Relaxed surfaces of Ca2OF3 (C2/m)

Miller indices refer to the conventional cell with roughly a = 6.5 Å, b = 3.9 Å, c = 12.8 Å, beta = 103.9°. A slab's termination, or an adsorbate's site, needn't be the most stable one. Unless it was free, the lattice is the bulk crystal's, which may come from another functional.

A (001) slab (4 Ca, 6 F and 2 O atoms), relaxed in r2SCAN+rVV10 with the first 5 atoms held:
12
Lattice="3.7871 0 0 -1.8092 3.3269 0 0 0 25.8985" pbc="T T F"
F -1.439 3.107 10.645
Ca 0.432 1.994 11.435
F 2.304 0.882 12.22
F 0.399 2.014 13.798
Ca 2.314 0.876 14.574
F 2.314 0.875 7.495
Ca -1.418 3.095 8.304
F 0.456 1.98 9.1
O -1.346 3.052 15.58
O 3.323 0.276 16.607
Ca -0.349 2.459 17.615
F 1.57 1.318 18.4

A (001) slab (4 Ca, 6 F and 2 O atoms), relaxed in r2SCAN+rVV10:
12
Lattice="3.7871 0 0 -1.8092 3.3269 0 0 0 25.9177" pbc="T T F"
F -1.433 3.103 7.496
Ca 0.43 1.996 8.305
F 2.304 0.881 9.097
F 0.4 2.014 10.655
Ca 2.314 0.876 11.437
O -1.353 3.056 12.437
O 3.331 0.271 13.481
Ca -0.336 2.451 14.48
F 1.578 1.313 15.263
F -0.327 2.446 16.821
Ca 1.548 1.331 17.613
F 3.411 0.223 18.421

A (11-2) slab (16 Ca, 24 F and 8 O atoms), relaxed in r2SCAN+rVV10:
48
Lattice="3.7871 0 0 -0.9833 13.4558 0 0 0 26.254" pbc="T T F"
F 2.347 10.561 7.532
F 0.478 7.239 7.678
F 2.334 3.925 7.834
O 0.423 0.39 8.011
Ca 0.431 11.712 8.292
Ca 2.376 8.388 8.433
Ca 0.462 5.068 8.595
Ca 2.317 1.74 8.739
O 2.352 13.098 8.974
F 0.483 9.529 9.181
F 2.371 6.215 9.337
F 0.408 2.884 9.509
F 0.588 11.823 10.582
F 2.426 8.488 10.77
F 0.505 5.173 10.929
O 2.435 1.645 11.128
Ca 2.463 12.98 11.343
Ca 0.558 9.644 11.504
Ca 2.417 6.321 11.674
Ca 0.506 2.997 11.823
O 1.521 0.884 12.025
F 2.472 10.795 12.232
F 0.541 7.473 12.403
F 2.38 4.143 12.588
F 2.57 13.086 13.666
F 0.622 9.757 13.851
F 2.478 6.434 14.022
O 0.625 2.889 14.229
Ca 1.64 0.776 14.431
Ca 2.533 10.908 14.58
Ca 0.605 7.585 14.75
Ca 2.487 4.249 14.911
O 3.499 2.129 15.126
F 0.658 12.056 15.325
F 2.524 8.741 15.484
F 0.576 5.406 15.672
F 1.739 0.89 16.745
F 2.579 11.015 16.917
F 0.68 7.7 17.073
O 2.598 4.131 17.28
Ca 3.616 2.034 17.515
Ca 0.701 12.161 17.659
Ca 2.575 8.841 17.821
Ca 0.732 5.518 17.962
O 1.723 3.383 18.243
F 2.616 13.304 18.42
F 0.685 9.991 18.576
F 2.603 6.668 18.722

A (11-3) slab (16 Ca, 24 F and 8 O atoms), relaxed in r2SCAN+rVV10 with the first 18 atoms held:
48
Lattice="3.7871 0 0 0.9946 15.0325 0 0 0 26.0891" pbc="T T F"
F 0.736 10.478 11.168
F 1.776 1.194 11.259
O 3.667 7.17 11.3
Ca 3.692 2.472 11.738
F 4.619 13.014 12.103
F 1.82 3.745 12.221
Ca 2.747 14.288 12.586
O 2.772 9.59 13.024
F 3.668 0.533 13.065
F 1.916 6.282 13.156
Ca 0.842 11.061 13.416
Ca 3.788 7.561 13.665
F 2.714 12.34 13.925
F 3.754 3.057 14.016
O 1.858 9.032 14.057
Ca 1.883 4.335 14.495
F 2.81 14.877 14.86
F 3.798 5.608 14.978
O 2.53 5.726 7.452
F 1.689 2.486 7.644
Ca 0.63 7.168 8.039
Ca 3.564 3.74 8.184
F 2.52 8.418 8.356
F 4.6 14.356 8.474
O 1.688 5.229 8.592
Ca 1.718 0.581 9
F 2.674 11.252 9.337
F 3.615 1.853 9.496
Ca 4.581 12.453 9.846
O 0.806 7.71 10.272
F 2.702 13.734 10.338
F 3.724 4.408 10.394
Ca 2.657 9.244 10.559
Ca 1.82 5.687 10.941
Ca 3.729 1.061 15.439
F 1.852 2.413 15.839
O 0.933 11.398 15.756
F 3.883 8.161 15.895
Ca 2.859 12.895 16.144
Ca 1.978 9.442 16.404
F 1.916 5 16.729
F 0.95 14.105 16.655
O 3.866 10.882 16.876
Ca 3.826 6.287 17.234
F 3.764 1.903 17.707
F 1.952 7.521 17.769
Ca 1.88 3.149 17.976
F 3.795 4.421 18.606

A (201) slab (16 Ca, 24 F and 8 O atoms), relaxed in r2SCAN+rVV10:
48
Lattice="3.8705 0 0 -1.9352 13.9689 0 0 0 26.2334" pbc="T T F"
F 1.935 4.688 7.544
F 0 8.01 7.877
Ca 0 3.527 8.223
F 1.935 11.305 8.316
O 1.935 2.179 8.548
Ca 1.935 6.829 8.534
Ca 0 10.122 8.943
O 1.935 0.76 9.007
F 0 5.628 9.176
Ca 1.935 13.376 9.458
F 1.935 8.924 9.565
F 0 12.218 10.023
F 0 3.22 10.462
F 1.935 6.54 10.82
Ca 1.935 2.026 10.968
F 0 9.821 11.238
O 0 0.697 11.441
Ca 0 5.346 11.469
Ca 1.935 8.645 11.867
O 1.935 13.251 11.9
F 1.935 4.163 12.065
Ca 0 11.91 12.351
F 0 7.446 12.474
F 1.935 10.75 12.907
F 1.935 1.746 13.327
F 0 5.049 13.76
Ca 0 0.586 13.883
F 1.935 8.333 14.169
O 0 13.213 14.334
Ca 1.935 3.851 14.366
Ca 0 7.15 14.765
O 0 11.799 14.793
F 0 2.675 14.996
Ca 1.935 10.47 15.265
F 1.935 5.955 15.414
F 0 9.276 15.772
F 0 0.278 16.211
F 1.935 3.572 16.668
Ca 0 13.089 16.775
F 0 6.868 17.057
O 1.935 11.736 17.226
Ca 0 2.374 17.29
Ca 1.935 5.667 17.699
O 1.935 10.317 17.686
F 1.935 1.191 17.918
Ca 0 8.969 18.011
F 0 4.486 18.356
F 1.935 7.808 18.69
